Relaxed structures from a DFT study of C on Si's site next to O on C's site in SiC (P63mc); 4H polytype

They can include metastable forms, forms that only their symmetry keeps from distorting, and reference structures, such as a clean host or a free molecule. Many lattices were held, and may come from another functional. Learned potentials proposed many of the starting structures, and made any amorphous part.

A supercell with the defect (48 C, 1 O and 47 Si atoms, charge +2), relaxed in r2SCAN:
96
Lattice="9.2337 5.3311 0 -9.2337 5.3311 0 0 5.3311 10.0772" pbc="T T T"
Si 1.544 2.667 0.008
Si 4.576 2.66 0.032
Si -6.123 5.318 0.007
Si -3.063 5.328 0.006
Si 3.052 5.296 0.033
Si 0.005 5.365 0.005
Si 4.654 7.946 0.036
Si 1.544 8.012 0.005
Si -1.566 8.052 0.034
C 5.746 5.094 0.173
C 6.088 5.29 1.65
C -1.546 2.623 1.844
C -0.038 10.679 1.845
C 1.532 2.66 1.895
C -6.164 5.323 1.893
C -3.085 5.317 1.89
C -0.011 5.324 1.89
C 3.054 5.324 1.904
C -4.633 7.976 1.902
C -1.549 7.981 1.896
C 1.525 7.995 1.889
C 4.601 7.997 1.901
Si -0.006 1.777 2.523
Si -4.622 4.441 2.535
Si -1.549 4.43 2.512
Si 1.519 4.435 2.534
Si 4.563 4.406 2.524
Si -6.173 7.091 2.538
Si -3.086 7.091 2.529
Si -0.006 7.1 2.526
Si 3.062 7.108 2.532
Si 6.124 7.083 2.457
Si -1.574 9.757 2.452
Si 1.527 9.77 2.515
C -1.54 4.431 4.409
C 1.538 4.441 4.423
C -6.16 7.103 4.427
C -3.077 7.102 4.42
C -0.002 7.107 4.414
C 3.077 7.11 4.421
C 6.152 7.084 4.371
C -4.611 9.765 4.409
C -1.556 9.784 4.365
C 1.532 9.78 4.41
C 4.624 9.775 4.433
C -0.008 12.444 4.414
Si -3.066 5.333 5.041
Si 0.001 5.33 5.029
Si 3.079 5.332 5.037
Si -7.699 7.998 5.044
Si -1.54 8.005 5.013
Si 1.537 8.001 5.034
Si 4.623 7.994 5.035
Si 7.678 7.991 5.035
Si -3.078 10.659 5.029
Si -0.01 10.669 5.023
Si -4.618 7.978 5.051
Si 3.079 10.662 5.05
C 0.014 5.338 6.935
C -1.526 8.014 6.926
C 1.545 8.001 6.924
C 4.634 8.01 6.941
C -6.136 10.658 6.927
C -3.07 10.659 6.921
C 0.001 10.676 6.918
C 1.538 13.335 6.933
C -4.61 7.971 6.961
C 3.096 10.662 6.95
C 6.204 10.69 6.964
C -1.562 13.344 6.952
Si 1.567 6.226 7.544
Si -1.486 6.255 7.497
Si -3.077 8.886 7.548
Si 0.018 8.909 7.543
Si -4.6 11.557 7.55
Si -0.005 14.218 7.548
Si -6.147 8.879 7.561
Si 3.078 8.883 7.555
Si 6.142 8.937 7.594
Si 4.653 11.513 7.597
Si -1.541 11.562 7.556
Si 1.548 11.56 7.55
O -1.255 6.388 9.323
C 1.573 6.221 9.444
C -3.054 8.842 9.445
C 0.017 8.914 9.444
C -4.587 11.56 9.45
C -0.029 14.261 9.445
C -6.122 8.854 9.458
C 3.069 8.879 9.457
C -1.551 11.597 9.454
C 1.561 11.572 9.451
C 6.101 9.112 9.566
C 4.782 11.39 9.569
Si -1.491 8.056 10.059
Si -9.161 10.676 10.059

A supercell with the defect (48 C, 1 O and 47 Si atoms, charge +2), relaxed in HSE06:
96
Lattice="9.2337 5.3311 0 -9.2337 5.3311 0 0 5.3311 10.0772" pbc="T T T"
Si 1.544 2.668 0.007
Si 4.575 2.661 0.033
Si -6.122 5.318 0.006
Si -3.062 5.327 0.006
Si 3.052 5.296 0.034
Si 0.005 5.366 0.004
Si 4.654 7.945 0.036
Si 1.543 8.013 0.005
Si -1.567 8.054 0.034
C 5.741 5.091 0.175
C 6.085 5.289 1.646
C -1.547 2.623 1.844
C -0.038 10.679 1.844
C 1.531 2.66 1.895
C -6.164 5.322 1.893
C -3.085 5.317 1.89
C -0.012 5.324 1.89
C 3.054 5.324 1.904
C -4.634 7.975 1.903
C -1.549 7.981 1.896
C 1.524 7.995 1.889
C 4.6 7.996 1.901
Si -0.006 1.777 2.523
Si -4.623 4.44 2.536
Si -1.55 4.429 2.512
Si 1.518 4.435 2.534
Si 4.562 4.405 2.524
Si -6.173 7.09 2.538
Si -3.086 7.09 2.529
Si -0.006 7.1 2.525
Si 3.062 7.108 2.532
Si 6.123 7.082 2.457
Si -1.575 9.757 2.45
Si 1.526 9.77 2.514
C -1.54 4.43 4.409
C 1.538 4.441 4.423
C -6.16 7.103 4.428
C -3.078 7.101 4.42
C -0.002 7.107 4.414
C 3.077 7.11 4.421
C 6.152 7.083 4.37
C -4.61 9.764 4.409
C -1.556 9.784 4.364
C 1.532 9.78 4.41
C 4.624 9.775 4.433
C -0.009 12.445 4.415
Si -3.065 5.332 5.041
Si 0.001 5.33 5.029
Si 3.08 5.332 5.037
Si -7.699 7.997 5.044
Si -1.54 8.005 5.012
Si 1.537 8.001 5.033
Si 4.623 7.994 5.035
Si 7.678 7.991 5.035
Si -3.078 10.658 5.029
Si -0.01 10.669 5.022
Si -4.618 7.978 5.052
Si 3.079 10.662 5.05
C 0.015 5.338 6.935
C -1.525 8.016 6.925
C 1.545 8.002 6.924
C 4.634 8.01 6.942
C -6.135 10.658 6.927
C -3.07 10.66 6.921
C 0.002 10.677 6.918
C 1.539 13.335 6.933
C -4.609 7.97 6.963
C 3.097 10.662 6.951
C 6.205 10.69 6.965
C -1.563 13.345 6.953
Si 1.568 6.226 7.543
Si -1.484 6.257 7.497
Si -3.077 8.886 7.548
Si 0.019 8.91 7.542
Si -0.004 14.218 7.548
Si -6.147 8.879 7.561
Si 3.078 8.883 7.555
Si 6.141 8.938 7.596
Si 4.654 11.512 7.599
Si -4.6 11.557 7.55
Si -1.541 11.563 7.556
Si 1.548 11.56 7.55
O -1.25 6.39 9.321
C 1.575 6.221 9.443
C -3.054 8.841 9.445
C 0.018 8.915 9.443
C -4.586 11.561 9.45
C -0.029 14.262 9.445
C -6.121 8.853 9.458
C 3.069 8.879 9.457
C -1.551 11.598 9.454
C 1.561 11.573 9.451
C 6.099 9.116 9.569
C 4.786 11.386 9.572
Si -1.489 8.056 10.058
Si -9.16 10.678 10.057

A supercell with the defect (48 C, 1 O and 47 Si atoms, charge +2), relaxed in PBEsol:
96
Lattice="9.2337 5.3311 0 -9.2337 5.3311 0 0 5.3311 10.0772" pbc="T T T"
Si 1.545 2.668 0.007
Si 4.58 2.662 0.03
Si -6.121 5.318 0.007
Si -3.062 5.324 0.006
Si 3.055 5.299 0.031
Si 0.005 5.367 0.005
Si 4.651 7.942 0.034
Si 1.541 8.015 0.004
Si -1.571 8.053 0.032
C 5.746 5.094 0.173
C 6.089 5.291 1.642
C -1.547 2.622 1.846
C -0.039 10.68 1.847
C 1.533 2.661 1.894
C -6.164 5.323 1.893
C -3.086 5.316 1.89
C -0.012 5.323 1.89
C 3.056 5.326 1.904
C -4.63 7.976 1.902
C -1.549 7.98 1.897
C 1.524 7.995 1.889
C 4.6 7.997 1.901
Si -0.005 1.777 2.525
Si -4.623 4.44 2.536
Si -1.55 4.427 2.513
Si 1.52 4.436 2.534
Si 4.567 4.407 2.524
Si -6.172 7.091 2.538
Si -3.085 7.089 2.53
Si -0.006 7.1 2.526
Si 3.062 7.109 2.533
Si 6.123 7.078 2.458
Si -1.578 9.759 2.451
Si 1.525 9.771 2.514
C -1.54 4.43 4.41
C 1.539 4.442 4.423
C -6.16 7.104 4.427
C -3.078 7.101 4.421
C -0.002 7.107 4.415
C 3.078 7.11 4.422
C 6.152 7.083 4.37
C -4.61 9.764 4.41
C -1.556 9.785 4.363
C 1.532 9.781 4.41
C 4.624 9.775 4.434
C -0.008 12.446 4.416
Si -3.066 5.332 5.043
Si 0 5.33 5.029
Si 3.08 5.333 5.036
Si -7.698 7.998 5.044
Si -1.54 8.005 5.013
Si 1.536 8.001 5.033
Si 4.624 7.993 5.035
Si 7.677 7.991 5.037
Si -3.078 10.659 5.031
Si -0.01 10.669 5.022
Si -4.618 7.978 5.053
Si 3.079 10.662 5.051
C 0.015 5.336 6.935
C -1.526 8.016 6.925
C 1.545 8.001 6.923
C 4.634 8.01 6.941
C -6.135 10.658 6.926
C -3.07 10.659 6.921
C 0.001 10.677 6.917
C 1.538 13.335 6.932
C -4.611 7.97 6.963
C 3.096 10.663 6.95
C 6.203 10.689 6.964
C -1.564 13.344 6.953
Si 1.567 6.226 7.543
Si -1.487 6.255 7.496
Si -3.079 8.886 7.548
Si 0.018 8.91 7.542
Si -4.6 11.557 7.549
Si 1.548 11.56 7.549
Si -0.005 14.217 7.547
Si -6.148 8.88 7.56
Si 3.078 8.883 7.554
Si 6.141 8.936 7.6
Si 4.652 11.513 7.602
Si -1.541 11.562 7.556
O -1.262 6.384 9.326
C 1.575 6.221 9.443
C -3.057 8.841 9.445
C 0.018 8.916 9.443
C -4.585 11.56 9.449
C 1.562 11.574 9.449
C -0.031 14.259 9.445
C -6.121 8.854 9.457
C 3.071 8.88 9.455
C -1.551 11.597 9.454
C 6.102 9.121 9.568
C 4.79 11.386 9.571
Si -1.492 8.056 10.06
Si -9.161 10.675 10.058

A supercell with the defect (48 C, 1 O and 47 Si atoms, charge +2), relaxed in RPBE:
96
Lattice="9.2337 5.3311 0 -9.2337 5.3311 0 0 5.3311 10.0772" pbc="T T T"
Si 1.545 2.668 0.007
Si 4.58 2.661 0.03
Si -6.121 5.318 0.006
Si -3.062 5.325 0.006
Si 3.055 5.299 0.031
Si 0.005 5.367 0.004
Si 4.651 7.943 0.034
Si 1.542 8.014 0.004
Si -1.57 8.052 0.031
C 5.747 5.095 0.173
C 6.09 5.292 1.647
C -1.547 2.623 1.847
C -0.038 10.679 1.848
C 1.533 2.661 1.894
C -6.164 5.323 1.893
C -3.085 5.316 1.89
C -0.012 5.323 1.89
C 3.056 5.326 1.904
C -4.631 7.976 1.902
C -1.549 7.98 1.897
C 1.524 7.996 1.889
C 4.6 7.997 1.901
Si -0.005 1.777 2.525
Si -4.623 4.44 2.536
Si -1.55 4.428 2.513
Si 1.52 4.435 2.534
Si 4.567 4.408 2.524
Si -6.172 7.091 2.538
Si -3.086 7.09 2.53
Si -0.006 7.1 2.526
Si 3.062 7.109 2.533
Si 6.123 7.079 2.459
Si -1.577 9.759 2.453
Si 1.526 9.771 2.515
C -1.54 4.43 4.41
C 1.539 4.442 4.422
C -6.16 7.104 4.427
C -3.078 7.101 4.421
C -0.002 7.107 4.414
C 3.078 7.11 4.421
C 6.152 7.083 4.37
C -4.61 9.765 4.41
C -1.556 9.785 4.364
C 1.532 9.78 4.41
C 4.624 9.775 4.433
C -0.008 12.445 4.415
Si -3.066 5.332 5.042
Si 0 5.33 5.028
Si 3.08 5.333 5.036
Si -7.698 7.998 5.043
Si -1.54 8.005 5.012
Si 1.536 8.001 5.033
Si 4.624 7.993 5.035
Si 7.677 7.991 5.037
Si -3.078 10.659 5.031
Si -0.01 10.669 5.022
Si -4.618 7.978 5.052
Si 3.079 10.662 5.05
C 0.016 5.336 6.934
C -1.526 8.017 6.925
C 1.545 8.001 6.923
C 4.635 8.009 6.941
C -6.135 10.658 6.926
C -3.07 10.659 6.921
C 0.001 10.677 6.918
C 1.538 13.335 6.932
C -4.611 7.97 6.962
C 3.096 10.663 6.95
C 6.203 10.689 6.963
C -1.564 13.344 6.953
Si 1.567 6.226 7.543
Si -1.487 6.255 7.493
Si -3.078 8.886 7.548
Si 0.018 8.91 7.542
Si -4.6 11.557 7.55
Si 1.548 11.56 7.549
Si -0.005 14.217 7.548
Si -6.148 8.88 7.561
Si 3.079 8.883 7.555
Si 6.141 8.936 7.598
Si 4.651 11.514 7.6
Si -1.541 11.562 7.556
O -1.269 6.379 9.329
C 1.576 6.221 9.443
C -3.057 8.842 9.445
C 0.018 8.916 9.443
C -4.585 11.56 9.449
C 1.562 11.574 9.449
C -0.03 14.258 9.445
C -6.121 8.854 9.457
C 3.071 8.88 9.455
C -1.551 11.597 9.454
C 6.104 9.116 9.566
C 4.787 11.39 9.568
Si -1.492 8.059 10.061
Si -9.159 10.673 10.061
